Relaxed structures: amorphous Sn63Ga27W10 oxide

A learned potential made each cell by melting and quenching, and DFT then relaxed it at 0 K.

A cell of the glass, with its volume free (Ga10O68Sn22W3), relaxed in r2SCAN+rVV10:
103
Lattice="10.8887 0 0 0 10.8887 0 0 0 10.8887" pbc="T T T"
Sn 5.735 7.547 0.042
Sn 9.175 6.542 0.073
Ga 1.829 6.778 0.064
O 1.748 0.753 0.191
O 5.146 4.214 0.304
O 2.683 5.167 0.26
Ga 3.49 1.467 0.433
Sn 7.116 4.206 0.351
O 9.256 4.476 0.409
Ga 6.725 1.313 0.567
O 7.254 6.222 0.629
O 9.618 10.743 0.922
O 0.508 3.133 1.1
O 9.407 8.115 1.315
O 6.749 8.786 1.292
O 4.573 6.866 1.494
O 1.868 7.895 1.474
Sn 0.267 1.044 1.562
W 8.226 9.763 1.636
Sn 3.95 4.837 1.833
O 3.849 2.545 1.901
O 6.836 2.872 1.876
O 0.031 5.945 2.007
O 7.31 0.449 2.14
W 10.572 4.18 2.331
Sn 0.205 8.076 2.555
O 3.656 9.633 2.632
O 0.496 10.081 2.573
O 9.687 2.208 2.661
Ga 3.421 7.78 2.748
O 1.696 1.385 3.019
O 8.845 4.696 3.038
O 2.796 5.882 3.086
O 8.587 9.562 3.363
Sn 7.836 2.005 3.485
O 4.929 4.37 3.517
Ga 4.68 2.5 3.563
O 0.785 3.876 3.658
Sn 2.18 10.369 3.69
O 1.654 8.251 4.142
O 6.007 1.372 4.213
O 10.022 7.728 4.24
O 7.401 6.759 4.288
O 4.377 7.427 4.431
Ga 1.459 2.252 4.688
Ga 3.744 5.643 4.721
O 7.596 3.511 4.84
W 8.228 5.224 4.799
Ga 8.197 8.411 4.826
O 3.358 2.416 4.93
O 6.602 9.55 5.142
O 1.061 0.388 5.292
O 8.569 1.033 5.279
O 3.447 10.37 5.328
O 9.858 5.406 5.384
O 1.907 5.636 5.563
Sn 0.565 7.17 5.553
Sn 4.775 8.858 5.757
O 0.27 2.989 5.962
Sn 6.757 0.455 6.121
O 4.518 4.876 6.154
Ga 9.81 1.823 6.486
O 8.566 8.128 6.59
O 6.131 2.263 6.698
Sn 4.262 3.028 6.676
O 7.407 5.32 6.657
Sn 1.913 10.218 6.791
O 3.064 8.447 6.89
O 0.463 8.782 6.864
Sn 1.269 4.53 7.173
O 5.489 7.546 7.187
O 5.243 10.447 7.285
O 2.429 2.863 7.441
O 0.189 6.243 7.361
O 8.71 2.839 7.648
Ga 6.988 3.736 7.683
O 10.618 0.725 7.764
Sn 7.41 7.083 7.789
O 7.661 0.026 7.981
O 2.759 5.502 8.294
O 2.429 0.232 8.416
O 5.202 3.599 8.428
Sn 3.754 7.427 8.43
Sn 0.061 7.771 8.658
O 0.382 3.635 8.82
O 9.043 6.886 8.98
Sn 1.349 1.739 9.131
Sn 9.266 0.027 9.234
O 7.673 4.674 9.234
Sn 5.979 10.176 9.172
O 2.034 7.85 9.411
O 6.959 8.297 9.39
Sn 9.377 3.378 9.493
Sn 3.861 4.447 9.608
O 4.94 6.252 9.557
O 10.298 9.335 9.626
O 4.525 8.893 9.85
O 2.978 2.674 9.985
O 10.264 1.617 10.12
O 7.658 2.438 10.32
O 0.144 6.484 10.311
O 7.57 10.623 10.515
O 5.132 0.743 10.664

A cell of the glass, with its volume free (Ga8O66Sn21W4), relaxed in r2SCAN+rVV10:
99
Lattice="10.8613 0 0 0 10.8613 0 0 0 10.8613" pbc="T T T"
Sn 7.348 3.269 0.042
O 4.618 5.767 0.095
O 6.444 7.608 0.089
O 10.517 4.899 0.478
Ga 1.745 10.493 0.626
O 3.426 0.453 0.86
O 5.65 1.965 0.913
O 2.622 3.881 0.923
O 9.297 7.369 1.089
O 8.606 2.197 1.259
Ga 1.246 4.982 1.295
Sn 6.189 5.869 1.345
O 1.876 6.775 1.338
O 10.721 10.806 1.337
O 4.168 8.063 1.562
Sn 6.047 9.105 1.56
O 6.85 4.055 1.951
O 7.928 9.482 2.333
O 1.795 9.677 2.428
Sn 4.413 1.237 2.52
O 6.763 7.347 2.548
W 8.781 7.836 2.713
Sn 2.58 7.894 2.849
Ga 7.725 2.64 2.885
O 4.971 10.155 2.901
O 4.712 5.598 2.975
O 0.574 4.478 3.064
O 2.598 1.611 3.183
Sn 0.12 10.574 3.305
O 10.633 1.807 3.361
O 10.24 8.67 3.36
O 6.966 1.148 3.487
O 5.023 2.939 3.545
O 8.81 6.345 3.757
O 8.782 3.625 4.043
O 1.391 6.78 3.963
W 10.753 3.355 4.216
W 4.918 4.495 4.369
O 3.441 8.203 4.682
Ga 7.648 10.789 4.666
O 6.783 9.162 4.841
O 9.499 10.744 4.779
O 4.385 0.698 4.893
Sn 4.883 9.547 4.91
Ga 2.517 1.34 4.983
O 1.227 10.815 5.021
O 6.38 5.259 5.171
O 1.336 2.905 5.289
O 3.402 4.699 5.273
Sn 8.401 5.247 5.485
Sn 1.714 7.264 5.79
O 10.137 4.155 5.905
O 5.442 3.097 6.232
O 7.032 0.62 6.344
O 0.161 8.404 6.322
O 8.613 6.868 6.464
Sn 10.66 10.451 6.476
O 1.368 5.501 6.746
Sn 5.078 1.166 6.795
O 3.067 1.899 6.81
Ga 2.425 3.902 6.787
O 4.364 9.949 6.826
O 7.882 4.076 7.208
O 9.665 1.315 7.372
O 9.139 9.63 7.465
O 2.523 7.566 7.553
Ga 9.567 7.825 7.633
Sn 5.913 4.335 7.726
Sn 9.773 3.308 7.83
O 1.359 10.572 7.756
O 3.846 4.484 8.018
O 6.039 6.352 8.023
Sn 7.871 0.173 8.15
O 1.049 3.122 8.05
O 6.637 9.247 8.142
Sn 3.004 9.284 8.28
Ga 0.982 6.042 8.473
O 6.066 1.188 8.626
Sn 1.992 1.452 8.631
O 10.15 5.083 8.631
O 3.562 0.142 8.949
O 10.763 7.433 9.083
W 6.386 7.783 9.082
O 8.24 7.43 9.155
O 4.444 8.111 9.31
O 8.896 2.647 9.62
O 5.834 3.696 9.641
O 3.494 2.353 9.65
O 2.259 5.81 9.765
O 8.561 10.764 9.973
Sn 3.611 4.245 10.098
O 0.874 1.011 10.249
Sn 4.849 0.856 10.297
Sn 9.475 6.165 10.269
O 2.156 9.046 10.276
Sn 9.786 1.125 10.848
O 7.694 5.276 10.776
Sn 3.209 7.345 10.756
O 5.902 10.107 10.757

A cell of the glass, with its volume free (Ga10O66Sn21W3), relaxed in r2SCAN+rVV10:
100
Lattice="10.887 0 0 0 10.887 0 0 0 10.887" pbc="T T T"
O 3.768 0.357 0.155
O 1.695 9.459 0.336
O 7.209 0.038 0.449
O 5.279 8.372 0.497
W 1.851 3.208 0.564
O 3.69 3.243 0.551
Sn 8.492 1.634 0.928
O 0.724 7.291 1.193
O 0.215 3.733 1.263
O 9.259 5.668 1.434
Sn 5.496 3.322 1.529
O 5.385 5.417 1.605
O 5.407 1.332 1.784
O 7.591 3.211 1.936
O 2.219 4.916 1.853
O 10.061 1.224 1.967
Ga 3.651 0.722 2.079
Sn 0.328 5.575 2.247
Sn 1.873 8.619 2.176
O 2.248 1.983 2.311
O 3.522 9.769 2.386
Sn 5.068 8.479 2.461
O 3.444 7.302 2.621
Ga 8.434 4.676 2.748
O 7.092 8.087 2.67
Sn 3.755 5.383 3.052
O 9.11 9.818 3.14
O 4.432 3.526 3.311
O 0.835 9.796 3.419
O 10.064 4.608 3.722
Sn 10.345 0.526 3.777
O 0.933 6.974 3.802
O 6.941 10.853 3.83
O 7.345 5.5 3.933
W 7.681 9.186 4.031
O 3.857 0.828 4.054
Sn 2.751 2.54 4.228
O 5.475 8.939 4.33
O 8.92 1.908 4.442
O 2.346 4.715 4.51
O 0.722 2.058 4.592
O 4.877 6.06 4.68
O 9.222 7.787 4.731
Ga 0 8.662 4.676
Ga 5.237 10.743 4.833
Ga 10.227 3.247 4.967
O 6.437 3.556 5.318
W 6.339 5.327 5.475
O 10.232 10.291 5.513
Sn 1.714 6.255 5.675
O 7.444 9.311 5.918
O 6.005 1.105 6.09
Sn 7.677 2.137 6.054
O 1.103 8.203 6.08
O 3.199 2.475 6.151
Ga 9.283 6.888 6.386
O 9.192 3.512 6.451
O 7.583 6.206 6.488
O 4.437 10.16 6.536
O 10.806 5.783 6.632
O 3.287 7.283 6.612
Sn 8.959 9.9 7.123
O 5.361 5.081 7.223
O 8.901 0.966 7.301
Sn 4.374 1.212 7.324
O 2.308 4.913 7.409
Ga 2.046 8.591 7.643
O 9.611 8.165 7.669
Ga 2.307 2.968 7.784
O 0.468 3.173 7.933
O 7.312 2.872 7.993
O 2.487 1.059 8.138
Sn 3.809 6.143 8.147
Sn 5.342 9.339 8.165
Sn 9.402 2.691 8.416
O 4.228 2.885 8.458
Sn 0.496 5.249 8.623
O 7.389 9.514 8.602
O 5.366 7.438 8.737
O 0.837 9.676 8.714
O 3.38 9.335 8.766
O 5.418 0.346 8.893
Sn 5.896 3.875 8.946
O 1.809 7.041 8.88
O 9.565 4.466 9.288
O 4.471 5.27 9.815
O 10.318 6.634 9.76
Sn 2.268 10.823 9.789
O 1.724 4.315 9.976
O 9.252 1.626 10.051
O 7.062 5.085 10.109
Sn 0.399 8.282 10.19
Ga 8.813 5.761 10.473
Sn 7.959 9.271 10.504
O 1.415 1.651 10.639
O 6.207 2.623 10.578
Ga 5.518 0.861 10.719
Sn 5.787 6.567 10.702
O 7.692 7.354 10.742
O 9.822 9.481 10.805

A cell of the glass, with its volume free (Ga8O66Sn21W4), relaxed in r2SCAN+rVV10:
99
Lattice="10.8524 0 0 0 10.8524 0 0 0 10.8524" pbc="T T T"
O 10.608 9.616 0.124
O 6.903 0.682 0.153
O 4.109 1.256 0.423
O 2.771 8.777 0.469
O 0.834 6.495 0.579
O 4.091 6.573 0.697
O 8.215 8.869 0.702
W 0.833 4.562 1.03
Sn 10.04 7.824 0.993
Ga 5.569 5.561 1.325
O 1.502 0.321 1.395
O 1.742 3.052 1.612
O 9.057 0.787 1.696
O 4.418 3.939 1.779
Sn 2.424 7.288 1.755
Ga 3.256 0.599 1.919
Ga 7.158 0.755 2.03
O 5.912 7.54 2.127
O 10.375 4.508 2.241
O 8.907 6.761 2.153
O 4.482 10.106 2.2
O 2.184 5.391 2.32
O 0.819 8.357 2.329
O 6.859 4.849 2.493
Sn 10.841 0.53 2.745
O 6.469 2.218 2.89
O 6.892 10.058 3.03
Sn 3.014 3.714 3.209
W 5.18 8.738 3.215
O 9.823 9.671 3.247
O 3.348 1.679 3.422
O 3.58 7.843 3.377
Sn 9.412 5.72 3.701
O 10.249 1.987 3.878
W 6.457 3.73 3.934
O 1.522 10.442 4.018
O 0.358 6.692 4.157
O 4.771 4.114 4.368
Sn 0.509 8.717 4.365
Sn 8.211 9.376 4.423
O 1.692 4.095 4.628
O 8.739 7.444 4.73
O 6.242 8.223 4.728
O 7.615 5.172 4.789
O 4.502 9.969 4.918
Sn 3.091 0.521 5.107
Ga 0.239 2.957 5.16
O 7.091 2.77 5.376
O 10.16 4.685 5.353
O 1.605 1.726 5.685
O 9.925 9.49 5.722
O 7.247 10.562 5.709
Sn 1.091 5.794 5.794
O 1.439 7.968 6.033
O 4.634 1.777 6.062
Ga 6.476 1.269 6.342
Sn 7.895 6.581 6.327
O 2.894 5.733 6.523
Sn 5.74 9.282 6.501
O 2.504 10.566 6.893
O 10.647 2.734 7.129
O 7.226 8.176 7.246
O 9.667 7.1 7.358
O 4.454 8.139 7.415
Ga 4.309 2.875 7.484
Sn 1.383 1.331 7.633
Sn 2.559 8.623 7.561
O 5.705 0.019 7.746
O 10.316 0.396 7.707
O 7.684 1.663 7.742
Sn 9.919 9.177 7.686
O 2.533 3.068 7.84
O 0.671 5.373 7.859
O 7.66 5.398 7.892
O 4.719 4.616 8.068
W 9.307 2.067 8.284
Sn 2.639 5.119 8.406
O 0.866 9.032 8.634
Sn 9.788 5.581 8.834
O 8.993 3.733 8.858
Ga 6.202 5.215 8.987
O 2.804 7.081 9.029
O 8.474 9.586 9.021
O 4.963 2.188 9.118
O 3.465 9.894 9.292
O 1.557 1.092 9.564
Sn 5.221 0.247 9.714
O 6.114 6.892 9.753
Ga 7.491 8.155 9.925
O 9.552 1.448 9.961
O 9.123 6.952 10.104
Sn 4.306 7.975 10.056
O 5.832 9.262 10.232
O 2.65 4.393 10.312
O 10.785 4.393 10.349
Sn 1.605 10.145 10.354
O 5.898 4.408 10.641
Sn 4.209 3.217 10.753
Sn 8.804 10.644 10.777

A cell of the glass, with its volume free (Ga10O68Sn22W3), relaxed in r2SCAN+rVV10:
103
Lattice="10.8989 0 0 0 10.8989 0 0 0 10.8989" pbc="T T T"
Ga 0.169 9.708 0.067
O 1.6 10.859 0.101
O 9.807 6.735 0.201
Sn 9.9 2.955 0.362
Sn 5.73 4.452 0.735
O 0.998 5.547 0.667
Ga 8.706 8.163 0.81
Ga 1.709 1.735 0.885
O 0.968 8.177 0.942
Sn 6.805 1.587 1.131
O 9.647 9.762 1.308
O 10.766 1.401 1.481
Sn 2.718 4.785 1.481
O 4.539 9.494 1.496
O 6.957 8.55 1.606
Ga 10.175 5.857 1.805
O 5.833 6.168 1.781
O 6.996 3.448 1.904
O 9.446 4.162 1.852
O 1.517 3.31 2.098
O 3.189 6.518 2.248
O 5.326 1.058 2.322
O 4.357 3.918 2.359
O 8.734 7.135 2.507
O 2.712 1.191 2.563
O 8.256 1.401 2.627
Sn 1.736 7.719 2.725
W 4.033 10.723 2.689
Sn 9.852 0.208 2.834
W 6.821 7.081 2.913
O 2.405 9.675 2.991
O 0.414 6.16 3.238
Sn 8.167 3.285 3.537
Ga 1.653 2.333 3.714
O 0.293 8.885 3.84
O 5.701 7.996 3.982
O 0.178 1.261 4.236
Ga 4.548 3.691 4.226
O 7.293 5.829 4.156
O 8.846 10.067 4.283
O 9.893 3.809 4.436
O 4.564 10.401 4.35
O 6.416 3.441 4.492
O 2.575 3.574 4.685
O 2.769 7.832 4.717
Ga 10.795 5.349 4.888
Sn 1.895 9.583 5.048
O 8.346 1.902 5.22
O 4.376 5.345 5.218
Sn 9.78 8.486 5.227
O 9.437 6.569 5.424
Sn 4.568 7.404 5.61
Ga 10.121 2.186 5.719
O 2.436 0.406 5.758
O 4.592 2.39 5.784
Ga 8.133 10.857 5.908
O 1.163 5.877 6.016
O 6.403 0.565 6.105
Ga 7.763 5.97 6.114
Sn 4.399 0.387 6.31
Sn 6.578 2.638 6.396
Sn 2.77 4.885 6.382
O 0.403 9.165 6.393
O 6.38 7.21 6.484
O 8.475 9.043 6.638
O 0.214 3.359 6.666
O 7.904 4.205 6.655
O 4.282 9.204 6.748
O 9.745 0.594 6.795
O 3.542 6.688 7.251
Sn 0.198 10.497 7.915
O 5.672 3.901 8.006
O 8.2 6.306 8.027
O 2.665 3.814 8.1
O 4.218 1.2 8.202
O 7.563 2.123 8.189
Sn 7.281 8.089 8.184
O 2.072 9.702 8.307
O 6.827 10.062 8.304
O 1.201 1.293 8.421
Sn 3.632 8.243 8.538
Sn 0.643 3.378 8.562
Sn 7.716 4.34 8.724
O 0.54 5.543 8.884
Sn 4.286 3.085 9.227
Sn 7.96 0.472 9.262
O 5.498 7.685 9.287
Sn 2.829 0.322 9.412
O 9.582 3.699 9.35
O 0.051 8.412 9.483
O 9.881 10.709 9.502
O 2.494 7.191 9.842
O 4.149 9.744 9.835
W 0.743 6.814 10.122
O 7.821 8.535 10.126
O 7.15 5.123 10.429
O 0.85 2.991 10.526
O 3.229 1.915 10.579
O 5.769 2.674 10.614
O 3.914 4.653 10.69
O 6.67 0.002 10.843
O 8.412 1.762 10.81
Sn 5.854 9.084 10.787

A cell of the glass, with its volume free (Ga10O68Sn22W3), relaxed in r2SCAN+rVV10:
103
Lattice="10.8886 0 0 0 10.8886 0 0 0 10.8886" pbc="T T T"
Sn 0.475 7.048 0.118
Sn 0.637 10.397 0.111
O 4.088 9.316 0.438
O 9.825 3.905 0.663
O 3.767 1.825 0.803
O 2.776 4.409 0.847
O 0.553 1.51 0.872
Sn 7.593 6.441 0.916
O 9.542 10.627 0.901
W 5.804 2.439 1.002
O 3.119 7.027 0.996
Sn 9.44 1.91 1.083
O 7.533 2.808 1.211
O 5.605 6.555 1.354
O 0.775 8.654 1.373
O 6.842 9.877 1.519
Sn 2.124 2.626 1.569
O 5.152 3.963 1.786
Ga 4.04 5.514 1.891
O 0.1 6.32 2
O 2.1 10.599 2.016
Sn 2.919 8.748 2.111
Ga 10.052 4.754 2.323
O 8.931 8.299 2.295
W 8.332 10.024 2.313
O 8.265 5.601 2.525
O 5.792 1.407 2.569
O 0.779 3.696 2.585
O 8.796 1.126 2.84
O 4.587 9.042 3.135
Sn 10.751 7.933 3.28
O 2.452 1.951 3.433
Ga 1.402 0.254 3.696
O 3.774 5.712 3.715
O 1.858 7.981 3.744
O 10.704 9.974 3.834
O 9.627 4.124 4.038
O 7.896 10.162 4.127
Sn 6.487 2.135 4.229
Ga 8.11 5.764 4.441
O 0.191 1.523 4.627
Sn 0.591 3.564 4.587
O 6.977 4.087 4.641
O 4.761 3.181 4.671
O 9.613 7.075 4.699
Ga 5.171 5.006 4.815
O 0.973 5.557 4.84
Sn 9.408 0.441 4.885
Sn 4.599 9.762 4.921
O 6.362 6.533 4.983
O 2.789 10.804 4.968
O 5.296 0.732 5.181
Sn 3.457 1.831 5.222
Sn 2.56 6.683 5.236
O 8.028 1.865 5.47
O 3.832 8.14 5.804
O 2.133 3.203 5.86
O 8.601 5.29 6.203
O 4.142 5.663 6.346
Ga 7.931 3.585 6.428
O 6.063 9.205 6.366
Sn 10.373 6.193 6.517
Sn 5.439 7.229 6.721
O 1.135 7.343 6.708
O 9.736 10.715 6.749
O 0.132 4.179 6.791
O 3.771 1.683 7.246
O 2.096 9.771 7.335
O 6.281 3.719 7.512
O 9.631 7.972 7.458
O 1.203 1.461 7.66
O 8.939 2.801 7.799
W 1.347 3.216 7.803
Sn 0.335 9.157 7.82
O 6.919 0.847 7.937
O 6.797 6.445 8.004
Ga 2.682 0.313 8.215
Sn 6.131 9.878 8.272
Sn 8.947 0.743 8.402
Sn 5.39 2.082 8.359
O 2.887 3.789 8.6
O 9.6 5.701 8.563
O 4.912 8.309 8.629
O 7.981 9.526 8.845
O 4.563 0.142 8.909
Ga 6.095 4.921 9.046
Sn 8.393 7.407 8.957
O 10.562 10.734 9.167
O 0.338 3.376 9.287
Sn 9.277 3.955 9.528
O 4.53 5.821 9.668
O 1.346 5.911 9.715
O 0.754 8.625 9.767
O 5.45 3.265 9.954
Ga 2.875 5.02 9.998
O 2.307 0.22 10.062
O 8.84 1.925 10.068
O 7.566 5 10.234
O 6.901 7.732 10.424
Sn 4.853 7.612 10.597
Ga 4.067 0.191 10.832
O 9.329 7.105 10.78
O 5.89 0.893 10.857
